Relaxed point defects in Rb2Zn3O4 (C2/c)

Each is one defect in a periodic cell, named by the atoms that it adds and removes. Nearby atoms may have rearranged, and its site needn't be the most stable one. Unless it was free, the lattice is the bulk crystal's, which may come from another functional.

One O vacancy (O39Rb20Zn30, charge +2), loosely relaxed in r2SCAN:
89
Lattice="8.7992 3.2457 -5.5102 7.6061 -9.7371 0.1004 -5.2198 3.2457 -11.3215" pbc="T T T"
Zn 10.815 -3.3 -15.36
O 6.893 -0.776 -15.174
Zn 7.72 -2.498 -14.485
O 9.655 -2.189 -14.16
Rb 4.696 2.277 -13.99
Rb 1.205 4.114 -14.008
O 3.934 -1.039 -13.794
O 11.449 -4.247 -13.68
Zn 5.861 -0.756 -13.481
O 6.696 -2.468 -12.791
Zn 2.682 0.064 -12.636
Zn 10.205 -3.109 -12.52
O -1.297 4.012 -12.432
O 6.301 0.772 -12.348
Zn -0.477 -0.751 -11.789
Zn 7.11 -3.979 -11.644
Zn 7.12 2.479 -11.648
O 1.442 -1.031 -11.463
O 9.051 -4.225 -11.334
Rb 0.659 2.338 -11.272
Rb 0.641 -4.07 -11.249
Rb 4.123 -2.403 -11.199
Rb 4.068 4.077 -11.168
Rb 8.249 -0.831 -11.142
O 3.323 -5.481 -10.964
O 3.318 1.004 -11.011
O 10.962 -2.175 -10.921
Zn 5.246 -5.728 -10.678
Zn 5.237 0.724 -10.68
O -1.54 -0.763 -10.105
O 6.056 2.471 -9.995
O 6.082 -4.045 -9.944
Zn 2.106 -0.124 -9.826
Zn 9.677 -3.31 -9.718
O -1.868 2.521 -9.565
O 13.358 -4.029 -9.504
O 5.694 -0.796 -9.537
Zn -0.992 0.695 -8.955
Zn 6.537 -2.493 -8.864
Zn 6.567 3.957 -8.853
O 0.891 1.03 -8.656
O 8.459 -2.216 -8.544
Rb 7.795 -5.645 -8.411
Rb 3.536 -4.118 -8.353
Rb 0.055 -2.396 -8.439
Rb 7.648 0.873 -8.362
Rb 3.538 2.369 -8.395
O 2.73 -1.048 -8.181
Rb 11.01 -0.772 -8.232
Zn -3.114 2.149 -8.205
O 10.351 -4.244 -8.114
Zn 4.647 -0.727 -7.867
Zn 12.27 -4.002 -7.77
O -2.122 0.785 -7.292
O 5.485 -2.482 -7.162
O 13.102 -5.691 -7.105
Zn 1.514 0.097 -7.017
Zn 9.118 -3.143 -6.929
O 12.687 -2.443 -6.693
O 5.122 0.783 -6.744
Zn 5.936 2.521 -6.066
Zn 6.094 -3.693 -5.876
O 0.247 -0.991 -5.857
O 7.87 -4.347 -5.773
O 7.866 2.237 -5.761
Rb 7.087 -7.35 -5.587
Rb 2.883 -2.373 -5.571
Rb 10.552 -5.653 -5.499
Rb 7.145 -0.711 -5.503
Rb 10.544 0.891 -5.473
O 2.135 1.021 -5.379
O 9.721 -2.257 -5.288
Zn 4.062 0.738 -5.078
Zn 11.668 -2.509 -4.992
Zn 3.917 -5.695 -4.746
O 4.907 -4.078 -4.438
O 12.513 -7.277 -4.284
Zn 0.905 -0.102 -4.209
Zn 8.544 -3.394 -4.116
O 4.517 -0.8 -3.952
Zn 5.334 -2.488 -3.234
O 7.284 -8.693 -2.957
O 7.257 -2.302 -2.994
Rb 9.96 -7.348 -2.687
Rb 6.533 -5.67 -2.719
O 1.528 -1.016 -2.567
Zn 3.452 -0.726 -2.281
O 4.263 -2.479 -1.602
Zn 0.303 0.121 -1.412

One O vacancy (O39Rb20Zn30, charge +1, atomic moments summing to 0.6 μB), relaxed in r2SCAN:
89
Lattice="8.7992 3.2457 -5.5102 7.6061 -9.7371 0.1004 -5.2198 3.2457 -11.3215" pbc="T T T"
Zn 10.861 -3.343 -15.343
O 6.895 -0.779 -15.164
Zn 7.727 -2.502 -14.472
O 9.66 -2.213 -14.167
Rb 4.707 2.358 -13.995
Rb 1.223 4.105 -14.023
O 3.922 -1.037 -13.798
O 3.87 5.436 -13.799
Zn 5.85 -0.745 -13.485
O 6.684 -2.467 -12.79
Zn 2.685 0.079 -12.632
Zn 10.269 -3.141 -12.532
O 6.296 0.779 -12.35
O -1.31 4.011 -12.421
Zn -0.475 -0.746 -11.763
Zn 7.121 -3.985 -11.647
Zn 7.123 2.493 -11.64
O 1.449 -1.029 -11.457
O 9.056 -4.245 -11.345
Rb 0.645 -4.088 -11.251
Rb 0.653 2.359 -11.252
Rb 4.126 -2.397 -11.222
Rb 8.257 -0.845 -11.151
Rb 4.072 4.063 -11.169
O 3.313 -5.472 -10.977
O 3.317 1.008 -10.998
O 10.953 -2.196 -10.924
Zn 5.233 -5.743 -10.653
Zn 5.24 0.725 -10.677
O -1.542 -0.762 -10.09
O 6.077 -4.036 -9.961
O 6.062 2.456 -9.981
Zn 2.093 -0.112 -9.821
Zn 9.709 -3.318 -9.731
O 13.328 -4.015 -9.494
O 5.696 -0.797 -9.539
O -1.924 2.516 -9.536
Zn 6.543 -2.501 -8.861
Zn -1.065 0.736 -8.939
Zn 6.544 3.984 -8.874
O 0.857 1.018 -8.652
O 8.468 -2.218 -8.555
Rb 7.751 -5.633 -8.393
Rb 3.498 -4.078 -8.398
Rb 0.041 -2.381 -8.442
Rb 7.669 0.862 -8.354
Rb 3.533 2.368 -8.389
Rb 11.114 -0.841 -8.285
O 2.728 -1.037 -8.181
O 10.343 -4.252 -8.104
Zn 4.65 -0.732 -7.87
Zn 4.559 -7.341 -7.849
Zn 12.269 -3.978 -7.793
O -2.127 0.789 -7.258
O 5.486 -2.483 -7.169
O 13.093 -5.693 -7.106
Zn 1.503 0.096 -7.017
Zn 9.115 -3.137 -6.929
O 12.704 -2.455 -6.657
O 5.12 0.78 -6.744
Zn 5.941 2.521 -6.068
Zn 6.013 -3.814 -5.927
O 7.86 -4.311 -5.767
O 0.253 -1.008 -5.85
O 7.867 2.231 -5.763
Rb 7.11 -7.352 -5.561
Rb 2.891 -2.382 -5.577
Rb 10.556 -5.633 -5.493
Rb 7.119 -0.77 -5.519
Rb 10.543 0.883 -5.475
O 2.136 1.017 -5.38
O 9.722 -2.25 -5.282
Zn 4.054 -5.767 -5.105
Zn 4.064 0.737 -5.075
Zn 11.661 -2.507 -4.977
O 4.877 -4.073 -4.407
O 12.506 -7.275 -4.286
Zn 0.905 -0.108 -4.208
Zn 8.522 -3.371 -4.112
O 4.512 -0.799 -3.946
Zn 5.336 -2.502 -3.243
O -0.331 1.033 -3.061
O 7.259 -2.269 -2.972
Rb 9.951 -7.347 -2.686
Rb 6.487 -5.661 -2.717
O 1.534 -1.018 -2.567
Zn 3.457 -0.735 -2.267
O 4.284 -2.475 -1.585
Zn 0.299 0.117 -1.413

One Rb vacancy (O40Rb19Zn30, charge -1), relaxed in r2SCAN:
89
Lattice="8.7992 3.2457 -5.5102 7.6061 -9.7371 0.1004 -5.2198 3.2457 -11.3215" pbc="T T T"
Zn 10.914 -3.295 -15.315
O 6.881 -0.778 -15.171
Zn 7.713 -2.511 -14.475
O 9.639 -2.222 -14.145
Rb 4.705 2.393 -14.013
Rb 1.236 4.102 -14.046
O 3.906 -1.049 -13.791
O 3.905 5.44 -13.812
Zn 5.83 -0.747 -13.48
O 6.681 -2.452 -12.785
Zn 2.67 0.083 -12.63
Zn 10.272 -3.2 -12.539
O 6.286 0.782 -12.357
O -1.338 4.043 -12.433
Zn -0.507 -0.74 -11.804
Zn 7.123 -3.984 -11.659
Zn 7.115 2.507 -11.65
O 1.428 -1.033 -11.466
O 9.046 -4.301 -11.354
Rb 0.615 -4.083 -11.241
Rb 8.327 -0.823 -11.167
Rb 0.625 2.388 -11.243
Rb 4.118 4.093 -11.193
Rb 4.078 -2.443 -11.097
O 3.297 -5.404 -10.972
O 3.304 1.017 -10.996
O 10.968 -2.327 -10.925
Zn 5.237 0.721 -10.676
Zn 5.213 -5.721 -10.638
O -1.529 -0.785 -10.099
O 6.102 -4.028 -9.973
O 6.06 2.456 -9.977
Zn 2.062 -0.102 -9.828
Zn 9.724 -3.36 -9.725
O -1.922 2.443 -9.673
O 13.322 -4.048 -9.461
O 5.703 -0.783 -9.541
Zn 6.585 -2.487 -8.889
Zn -1.077 0.734 -8.949
Zn 6.537 3.981 -8.845
O 8.527 -2.187 -8.588
O 0.848 0.975 -8.618
Rb 0.031 -2.369 -8.442
Rb 3.518 2.349 -8.383
Rb 7.651 -5.636 -8.334
Rb 7.647 0.857 -8.33
O 2.74 -1.037 -8.222
O 10.316 -4.315 -8.092
Zn 4.636 -7.218 -7.896
Rb 3.352 -3.915 -7.934
Zn 12.236 -3.966 -7.813
Zn 4.651 -0.8 -7.823
O -2.149 0.775 -7.284
O 5.615 -2.438 -7.189
O 13.076 -5.705 -7.076
Zn 1.552 -0.021 -6.974
Zn 9.139 -3.109 -6.937
O 5.151 -5.722 -6.767
O 12.649 -2.43 -6.697
O 5.11 0.775 -6.746
Zn 5.963 -3.969 -6.059
Zn 5.92 2.502 -6.035
O 7.906 -4.274 -5.771
O 0.232 -1.042 -5.83
O 7.86 2.256 -5.728
Rb 7.091 -7.396 -5.555
Rb 10.54 0.802 -5.558
Rb 10.528 -5.649 -5.501
Rb 7.079 -0.83 -5.515
O 2.117 1.019 -5.378
O 9.718 -2.212 -5.266
Zn 4.102 -5.761 -5.092
Zn 4.026 0.658 -5.096
Zn 11.646 -2.499 -4.995
O 4.948 -4.067 -4.389
O 12.47 -7.287 -4.27
Zn 0.943 -0.167 -4.21
Zn 8.495 -3.362 -4.117
O 4.533 -0.772 -3.911
Zn 5.327 -2.503 -3.305
Rb 2.377 -3.811 -3.194
O -0.332 1.008 -3.052
O 7.274 -2.237 -2.951
Rb 9.932 -7.343 -2.683
Rb 6.472 -5.661 -2.736
O 1.53 -0.989 -2.52
Zn 3.469 -0.723 -2.259
O 4.299 -2.452 -1.594
Zn 0.288 0.132 -1.388

One Zn vacancy (O40Rb20Zn29, charge -2), loosely relaxed in r2SCAN:
89
Lattice="8.7992 3.2457 -5.5102 7.6061 -9.7371 0.1004 -5.2198 3.2457 -11.3215" pbc="T T T"
Zn 10.865 -3.322 -15.327
O 6.941 -0.779 -15.2
Zn 7.771 -2.482 -14.477
O 9.69 -2.153 -14.156
O 3.983 -1.047 -13.871
Rb 4.672 2.334 -13.946
Rb 1.237 4.014 -13.92
O 11.469 -4.27 -13.694
Zn 5.884 -0.742 -13.513
O 6.722 -2.454 -12.8
Zn 2.657 0.071 -12.662
Zn 10.277 -3.132 -12.528
O 6.426 0.757 -12.405
O -1.268 3.999 -12.405
O 1.446 -1.19 -11.812
Zn -0.418 -0.809 -11.823
Zn 7.109 -3.975 -11.654
Zn 7.142 2.498 -11.673
O 9.042 -4.235 -11.355
O 3.481 1.3 -11.422
Rb 8.308 -0.806 -11.209
Rb 4.093 4.112 -11.166
Rb 3.958 -2.248 -11.081
Rb 0.714 2.089 -11.07
O 3.306 -5.44 -10.974
O 10.925 -2.213 -10.89
Zn 5.229 0.758 -10.802
Zn 5.235 -5.739 -10.663
O -1.459 -0.73 -10.107
O 6.019 -3.968 -10.009
O 6.091 2.448 -9.994
Zn 9.679 -3.325 -9.729
O -1.962 2.468 -9.634
O 13.291 -4.039 -9.453
O 5.651 -0.713 -9.545
Zn 6.527 -2.44 -8.904
Zn -1.07 0.749 -8.855
Zn 6.511 3.97 -8.874
Rb 0.221 -2.271 -8.561
O 8.464 -2.181 -8.573
Rb 3.453 2.116 -8.551
Rb 7.625 -5.591 -8.395
Rb 7.631 0.86 -8.356
Rb 3.538 -4.059 -8.327
Rb 11.118 -0.872 -8.256
O 0.671 1.314 -8.223
O 10.288 -4.271 -8.108
Zn 4.601 -7.245 -7.864
O 2.741 -1.146 -7.861
Zn 12.219 -4.021 -7.796
Zn 4.61 -0.776 -7.823
O -2.268 0.749 -7.262
O 5.583 -2.46 -7.174
O 13.023 -5.756 -7.116
Zn 1.528 0.093 -6.986
Zn 9.093 -3.137 -6.929
O 5.098 -5.716 -6.748
O 12.634 -2.493 -6.667
O 5.118 0.777 -6.714
Zn 5.915 2.496 -6.056
Zn 5.959 -3.995 -6.049
O 7.896 -4.296 -5.771
O 0.241 -1.021 -5.768
O 7.857 2.235 -5.74
Rb 7.086 -7.417 -5.634
Rb 10.553 -5.708 -5.548
Rb 7.073 -0.816 -5.509
Rb 2.866 -2.403 -5.445
Rb 10.548 0.838 -5.437
O 9.746 -2.191 -5.307
O 2.139 1.044 -5.259
Zn 4.053 -5.761 -5.071
Zn 4.056 0.732 -5.04
Zn 11.678 -2.473 -4.946
O 4.884 -4.046 -4.392
O 12.545 -7.288 -4.231
Zn 0.891 -0.081 -4.164
Zn 8.534 -3.348 -4.142
O 4.524 -0.785 -3.91
Zn 5.351 -2.533 -3.244
O 7.269 -2.246 -3.048
O 7.245 -8.711 -2.898
Rb 6.569 -5.69 -2.917
Rb 9.945 -7.315 -2.586
O 1.534 -1.023 -2.526
Zn 3.477 -0.753 -2.229
O 4.27 -2.486 -1.587
Zn 0.302 0.097 -1.378
Rb 5.853 -7.34 -0.03

One Zn vacancy (O40Rb20Zn29, charge -1, atomic moments summing to 0.9 μB), relaxed in r2SCAN:
89
Lattice="8.7992 3.2457 -5.5102 7.6061 -9.7371 0.1004 -5.2198 3.2457 -11.3215" pbc="T T T"
Zn 10.863 -3.329 -15.325
O 6.938 -0.771 -15.187
Zn 7.764 -2.484 -14.476
O 9.682 -2.166 -14.156
Rb 4.669 2.354 -13.963
O 3.977 -1.032 -13.869
Rb 1.24 4.027 -13.932
O 11.482 -4.266 -13.693
Zn 5.88 -0.74 -13.507
O 6.708 -2.451 -12.801
Zn 2.665 0.071 -12.679
Zn 10.281 -3.133 -12.526
O 6.397 0.761 -12.39
O -1.264 3.997 -12.402
O 1.448 -1.151 -11.804
Zn -0.424 -0.803 -11.83
Zn 7.109 -3.973 -11.655
Zn 7.138 2.5 -11.679
O 9.039 -4.226 -11.354
O 3.491 1.267 -11.415
Rb 8.309 -0.816 -11.211
Rb 4.09 4.123 -11.17
Rb 3.96 -2.269 -11.091
Rb 0.712 2.105 -11.085
O 3.315 -5.46 -10.972
O 10.929 -2.211 -10.887
Zn 5.232 0.747 -10.771
Zn 5.242 -5.744 -10.661
O -1.446 -0.736 -10.114
O 6.017 -3.972 -10.011
O 6.085 2.445 -10.006
Zn 9.68 -3.32 -9.729
O -1.943 2.464 -9.629
O 13.295 -4.038 -9.452
O 5.634 -0.722 -9.537
Zn 6.525 -2.45 -8.903
Zn -1.072 0.745 -8.88
Zn 6.504 3.966 -8.878
Rb 0.223 -2.279 -8.566
O 8.455 -2.183 -8.573
Rb 3.451 2.129 -8.537
Rb 7.633 -5.585 -8.396
Rb 7.637 0.853 -8.354
Rb 3.532 -4.072 -8.33
Rb 11.116 -0.88 -8.238
O 0.67 1.279 -8.229
O 10.301 -4.252 -8.103
Zn 4.608 -7.24 -7.864
O 2.74 -1.115 -7.86
Zn 12.227 -4.016 -7.793
Zn 4.616 -0.77 -7.812
O -2.245 0.747 -7.274
O 5.558 -2.455 -7.181
O 13.019 -5.758 -7.124
Zn 1.52 0.092 -6.968
Zn 9.091 -3.132 -6.933
O 5.103 -5.715 -6.745
O 12.658 -2.491 -6.658
O 5.106 0.78 -6.71
Zn 5.951 -3.989 -6.056
Zn 5.913 2.5 -6.058
O 7.883 -4.275 -5.775
O 0.233 -1.017 -5.772
O 7.85 2.24 -5.745
Rb 7.086 -7.405 -5.63
Rb 10.548 -5.699 -5.539
Rb 2.87 -2.41 -5.456
Rb 7.079 -0.811 -5.511
Rb 10.543 0.838 -5.437
O 9.755 -2.197 -5.308
O 2.139 1.023 -5.263
Zn 4.053 -5.762 -5.071
Zn 4.061 0.734 -5.029
Zn 11.679 -2.476 -4.946
O 4.888 -4.043 -4.393
O 12.534 -7.284 -4.24
Zn 8.537 -3.343 -4.152
Zn 0.888 -0.085 -4.157
O 4.523 -0.788 -3.908
Zn 5.354 -2.53 -3.252
O 7.274 -2.246 -3.043
O -0.371 1.008 -3.005
Rb 6.564 -5.695 -2.9
Rb 9.943 -7.321 -2.591
O 1.542 -1.022 -2.528
Zn 3.481 -0.752 -2.222
O 4.283 -2.487 -1.592
Zn 0.303 0.093 -1.379
Rb 5.861 -7.353 -0.027

One interstitial O atom (O41Rb20Zn30, charge -2), relaxed in r2SCAN:
91
Lattice="8.7992 3.2457 -5.5102 7.6061 -9.7371 0.1004 -5.2198 3.2457 -11.3215" pbc="T T T"
Zn 10.778 -3.535 -15.186
O 6.871 -0.857 -15.187
Zn 7.727 -2.564 -14.439
O 9.625 -2.284 -14.061
Rb 4.757 2.382 -14.003
Rb 1.168 3.992 -13.916
O 3.908 -0.985 -13.803
O 3.727 5.146 -13.61
Zn 5.84 -0.769 -13.507
O 6.666 -2.476 -12.796
Zn 2.654 0.128 -12.64
Zn 10.301 -3.265 -12.455
O -1.347 4.037 -12.462
O 6.315 0.696 -12.333
O 3.27 -4.571 -11.968
Zn -0.49 -0.759 -11.741
Zn 7.094 -3.992 -11.643
Zn 7.182 2.405 -11.612
O 1.439 -0.996 -11.476
O 8.999 -4.306 -11.257
Rb 0.656 -4.149 -11.175
Rb 4.139 -2.196 -11.198
Rb -3.343 1.055 -11.194
Rb 4.157 4.015 -11.19
Rb 8.268 -0.92 -11.12
Rb 0.571 2.358 -11.143
Zn 4.855 -5.365 -11.007
O 3.332 0.977 -10.977
O 10.908 -2.249 -10.842
Zn 5.258 0.712 -10.659
O 6 -3.919 -10.021
O -1.485 -0.894 -10.044
O 6.082 2.373 -9.95
O 3.756 -6.204 -9.753
Zn 2.097 -0.154 -9.812
Zn 9.704 -3.375 -9.674
O 13.28 -4.052 -9.456
O 5.787 -0.736 -9.47
O -1.547 2.266 -9.524
Zn 6.498 3.958 -8.913
Zn 6.534 -2.489 -8.838
Zn -1.016 0.603 -8.807
O 0.952 0.903 -8.586
O 8.473 -2.234 -8.516
Rb 7.546 -5.539 -8.43
Rb 3.449 -4.003 -8.388
Rb 0.062 -2.49 -8.41
Rb 3.512 2.34 -8.391
Rb 7.737 0.883 -8.307
Zn 4.582 -7.109 -8.183
O 2.791 -1.116 -8.192
Rb 11.097 -0.856 -8.207
O 10.327 -4.304 -8.044
Zn 12.263 -3.991 -7.777
Zn 4.688 -0.76 -7.835
O -2.128 0.64 -7.188
O 13.075 -5.722 -7.11
O 5.548 -2.456 -7.112
Zn 1.555 -0.026 -6.996
Zn 9.079 -3.184 -6.897
O 5.048 -5.71 -6.774
O 5.15 0.778 -6.731
O 12.713 -2.484 -6.643
Zn 5.965 2.516 -6.075
Zn 5.928 -4.038 -6.033
O 0.331 -1.2 -5.852
O 7.904 2.388 -5.797
Rb 7.043 -7.381 -5.694
O 7.87 -4.317 -5.733
Rb 10.554 -5.674 -5.546
Rb 2.964 -2.476 -5.544
Rb 7.121 -0.81 -5.492
O 2.174 0.948 -5.404
O 9.73 -2.245 -5.28
Zn 4.05 -5.792 -5.088
Zn 4.094 0.709 -5.061
Zn 11.66 -2.539 -4.964
O 12.552 -7.32 -4.285
O 4.917 -4.095 -4.329
Zn 0.923 -0.163 -4.258
Zn 8.489 -3.359 -4.115
O 4.509 -0.833 -3.943
O -0.394 0.935 -3.311
Zn 5.344 -2.557 -3.223
O 7.266 -2.206 -2.961
Rb 9.922 -7.265 -2.804
Rb 6.57 -5.808 -2.671
O 1.525 -1.021 -2.572
Zn 3.44 -0.731 -2.275
O 4.285 -2.473 -1.563
Zn 0.276 0.293 -1.51

One interstitial O atom (O41Rb20Zn30, charge -1, atomic moments summing to 0.9 μB), loosely relaxed in r2SCAN:
91
Lattice="8.7992 3.2457 -5.5102 7.6061 -9.7371 0.1004 -5.2198 3.2457 -11.3215" pbc="T T T"
Zn 10.838 -3.551 -15.183
O 6.903 -0.842 -15.177
Zn 7.76 -2.551 -14.449
O 9.687 -2.297 -14.108
Rb 4.71 2.368 -13.993
Rb 1.19 3.999 -13.96
O 3.919 -0.99 -13.803
O 3.763 5.177 -13.587
Zn 5.853 -0.753 -13.51
O 6.703 -2.456 -12.799
Zn 2.65 0.117 -12.64
O -1.281 4.034 -12.485
Zn 10.306 -3.235 -12.449
O 6.305 0.732 -12.343
O 3.294 -4.69 -11.777
Zn -0.49 -0.768 -11.757
Zn 7.146 -3.967 -11.66
Zn 7.141 2.453 -11.628
O 1.436 -1.006 -11.473
O 9.032 -4.311 -11.268
Rb -3.387 0.934 -11.268
Rb 0.647 -4.134 -11.201
Rb 4.153 -2.207 -11.211
Rb 0.589 2.363 -11.174
Rb 8.261 -0.876 -11.104
Rb 4.103 4.013 -11.147
Zn 4.988 -5.391 -10.999
O 3.322 0.985 -10.981
O 10.899 -2.23 -10.841
Zn 5.253 0.723 -10.663
O -1.495 -0.88 -10.054
O 6.049 -3.938 -10.029
O 6.075 2.401 -9.96
O 3.927 -6.376 -9.789
Zn 2.084 -0.134 -9.822
Zn 9.701 -3.368 -9.672
O 13.278 -4.048 -9.454
O 5.771 -0.739 -9.484
O -1.636 2.278 -9.531
Zn 6.509 3.97 -8.898
Zn 6.538 -2.486 -8.841
Zn -1.052 0.569 -8.826
O 0.878 0.939 -8.621
Rb 3.492 -4.044 -8.466
O 8.47 -2.234 -8.513
Rb 7.573 -5.558 -8.406
Rb 0.082 -2.488 -8.416
Rb 3.516 2.339 -8.364
Rb 11.111 -0.861 -8.257
Rb 7.709 0.891 -8.302
O 2.766 -1.062 -8.194
Zn 4.559 -7.222 -8.03
O 10.323 -4.306 -8.044
Zn 12.257 -4.001 -7.772
Zn 4.679 -0.75 -7.844
O -2.172 0.71 -7.222
O 13.086 -5.73 -7.097
O 5.505 -2.474 -7.148
Zn 1.527 0.022 -7.01
Zn 9.086 -3.182 -6.893
O 5.036 -5.728 -6.779
O 5.151 0.778 -6.724
O 12.701 -2.48 -6.647
Zn 5.912 -4.035 -6.047
Zn 5.97 2.513 -6.047
O 0.288 -1.119 -5.871
O 7.922 2.362 -5.757
O 7.851 -4.305 -5.74
Rb 7.042 -7.364 -5.638
Rb 2.944 -2.464 -5.587
Rb 10.551 -5.667 -5.509
Rb 7.092 -0.851 -5.514
O 2.156 0.98 -5.407
O 9.731 -2.249 -5.271
Zn 4.038 -5.785 -5.083
Zn 4.076 0.717 -5.062
Zn 11.658 -2.544 -4.964
O 12.543 -7.314 -4.27
O 4.897 -4.083 -4.349
Zn 0.91 -0.143 -4.251
Zn 8.483 -3.363 -4.115
O 4.496 -0.832 -3.957
Zn 5.327 -2.55 -3.235
O -0.379 0.963 -3.245
O 7.252 -2.224 -2.959
Rb 9.909 -7.282 -2.742
Rb 6.529 -5.757 -2.691
O 1.525 -1.011 -2.572
Zn 3.446 -0.735 -2.283
O 4.28 -2.472 -1.562
Zn 0.284 0.251 -1.482

One interstitial Rb atom (O40Rb21Zn30, charge +1), loosely relaxed in r2SCAN:
91
Lattice="8.7992 3.2457 -5.5102 7.6061 -9.7371 0.1004 -5.2198 3.2457 -11.3215" pbc="T T T"
Zn 10.885 -3.364 -15.318
O 6.902 -0.777 -15.134
Zn 7.728 -2.481 -14.429
O 9.663 -2.224 -14.174
Rb 4.71 2.43 -13.983
Rb 1.247 4.146 -13.971
O 3.914 -1.005 -13.755
O 11.578 -4.22 -13.681
Zn 5.84 -0.72 -13.47
O 6.682 -2.424 -12.759
Zn 2.683 0.115 -12.587
Zn 10.304 -3.091 -12.528
O 6.3 0.812 -12.35
O -1.303 4.039 -12.412
Zn -0.423 -0.737 -11.662
Zn 7.113 2.553 -11.687
Zn 7.147 -3.941 -11.638
O 9.072 -4.217 -11.352
O 1.491 -1.039 -11.41
Rb 0.72 -4.093 -11.209
Rb 4.124 -2.353 -11.169
Rb 0.701 2.437 -11.199
Rb 4.052 4.202 -11.226
Rb 8.25 -0.805 -11.066
O 3.36 -5.532 -10.965
O 3.269 1.059 -10.956
Rb -3.16 1.179 -10.993
O 10.985 -2.214 -10.899
Zn 5.177 0.795 -10.747
Zn 5.304 -5.652 -10.602
O 5.901 2.65 -10.13
O 6.083 -3.941 -9.974
O -1.483 -0.744 -9.998
Zn 2.095 -0.1 -9.77
Zn 9.746 -3.331 -9.717
O 5.679 -0.696 -9.539
O -1.699 2.617 -9.52
O 13.297 -3.913 -9.4
Zn -0.966 0.781 -8.856
Zn 6.499 4.115 -8.936
Zn 6.529 -2.433 -8.841
O 0.933 1.066 -8.586
O 8.477 -2.325 -8.531
Rb 7.216 1.273 -8.477
Rb 3.523 -4.074 -8.382
Rb 0.073 -2.417 -8.389
Rb 3.487 2.475 -8.398
Rb 7.742 -5.539 -8.337
O 10.401 -4.265 -8.066
O 2.703 -1.046 -8.136
Zn 4.702 -7.174 -7.852
Zn 4.614 -0.699 -7.864
Zn 12.307 -4.01 -7.667
O -2.113 0.845 -7.276
O 5.483 -2.418 -7.177
O 13.157 -5.733 -7.076
Rb 9.13 -0.271 -6.996
Zn 1.512 0.106 -6.957
Zn 9.156 -3.273 -6.873
O 5.179 -5.639 -6.766
O 5.027 0.824 -6.704
O 12.79 -2.485 -6.543
Zn 6.003 -3.944 -6.07
Zn 5.93 2.524 -5.964
O 0.227 -1.008 -5.815
O 7.909 -4.291 -5.702
O 7.871 2.146 -5.715
Rb 2.916 -2.387 -5.573
Rb 7.134 -7.311 -5.548
Rb 10.552 -5.664 -5.415
Rb 6.722 -0.897 -5.325
O 2.097 1.022 -5.299
O 9.755 -2.247 -5.25
Zn 4.135 -5.736 -5.147
Zn 4.008 0.765 -5.003
Zn 11.694 -2.477 -4.904
O 5.005 -3.977 -4.376
O 12.491 -7.278 -4.21
Zn 0.885 -0.128 -4.163
Zn 8.503 -3.329 -4.068
O 4.459 -0.786 -3.877
Zn 5.364 -2.5 -3.137
O -0.368 0.973 -3.017
Rb 2.795 -4.286 -2.919
O 7.286 -2.192 -2.89
Rb 6.538 -5.643 -2.702
Rb 9.917 -7.342 -2.606
O 1.506 -1.092 -2.524
Zn 3.435 -0.729 -2.214
O 4.307 -2.459 -1.485
Zn 0.288 0.066 -1.373

One interstitial Zn atom (O40Rb20Zn31, charge +2), relaxed in r2SCAN:
91
Lattice="8.7992 3.2457 -5.5102 7.6061 -9.7371 0.1004 -5.2198 3.2457 -11.3215" pbc="T T T"
Rb 5.299 4.189 -16.676
Zn 10.893 -3.274 -15.295
O 6.917 -0.729 -15.185
Zn 7.753 -2.464 -14.455
O 9.666 -2.159 -14.125
Rb 1.309 4.185 -14.049
Rb 4.738 2.433 -13.936
O 3.969 -0.943 -13.779
O 11.535 -4.183 -13.645
Zn 5.895 -0.706 -13.473
O 6.695 -2.449 -12.785
Zn 2.751 0.144 -12.601
Zn 10.293 -3.077 -12.481
O -1.246 3.976 -12.4
O 6.309 0.8 -12.313
Zn 7.155 -3.968 -11.631
Zn 7.141 2.519 -11.635
O 1.508 -1.027 -11.465
Zn -0.348 -0.602 -11.472
O 9.082 -4.232 -11.341
Rb 0.64 -4.048 -11.233
Rb 4.168 -2.374 -11.197
Rb 0.726 2.444 -11.221
Rb 4.112 4.131 -11.16
Rb 8.211 -0.854 -11.087
O 3.341 -5.432 -10.968
O 3.321 1.04 -10.945
O 10.926 -2.168 -10.787
Zn 5.263 -5.723 -10.643
Zn 5.246 0.765 -10.649
O 6.084 -4.007 -9.974
O -1.539 -0.756 -10.014
O 6.038 2.537 -9.988
Zn 2.157 -0.105 -9.773
Zn 9.68 -3.356 -9.683
O -1.866 2.493 -9.603
O 5.692 -0.761 -9.498
O 13.384 -3.889 -9.338
Zn -1.043 0.79 -8.868
Zn 6.55 4.039 -8.854
Zn 6.485 -2.502 -8.804
O 0.882 0.994 -8.632
O 8.406 -2.307 -8.506
Rb 3.52 -4.049 -8.387
Rb 0.087 -2.405 -8.365
Rb 7.674 -5.608 -8.34
Rb 7.516 1.007 -8.33
Rb 3.511 2.4 -8.346
Rb 10.423 -0.567 -8.245
O 10.298 -4.315 -8.056
O 2.741 -1.041 -8.139
Zn 4.653 -7.198 -7.852
Zn 12.191 -4.075 -7.767
Zn 4.654 -0.724 -7.815
O -2.134 0.815 -7.239
O 13.108 -5.686 -7.066
O 5.482 -2.456 -7.084
Zn 1.524 0.081 -6.979
Zn 9.083 -3.196 -6.875
O 5.115 -5.667 -6.699
O 12.642 -2.405 -6.715
O 5.131 0.816 -6.718
Zn 5.993 -4.005 -6.047
Zn 5.945 2.554 -5.995
O 0.266 -1.022 -5.809
O 7.884 -4.279 -5.652
O 7.871 2.273 -5.702
Rb 7.118 -7.381 -5.602
Rb 7.15 -0.77 -5.575
Rb 2.962 -2.404 -5.535
Rb 10.516 -5.653 -5.421
O 9.742 -2.164 -5.312
O 2.148 1.007 -5.343
Zn 4.023 -5.804 -5.111
Zn 4.075 0.774 -5.07
Zn 11.631 -2.439 -4.924
O 12.494 -7.244 -4.241
O 5.002 -4.014 -4.226
Zn 0.907 -0.102 -4.184
Zn 8.561 -3.269 -4.087
O 4.522 -0.737 -3.896
Zn 5.519 -2.265 -3.268
O -0.32 1.014 -3.032
O 7.376 -2.101 -2.9
Rb 7.003 -5.877 -2.757
Rb 10.058 -7.419 -2.638
Zn 4.383 -4.553 -2.577
O 1.546 -0.998 -2.517
Zn 3.458 -0.733 -2.239
O 4.286 -2.685 -1.675
Zn 0.3 0.136 -1.366
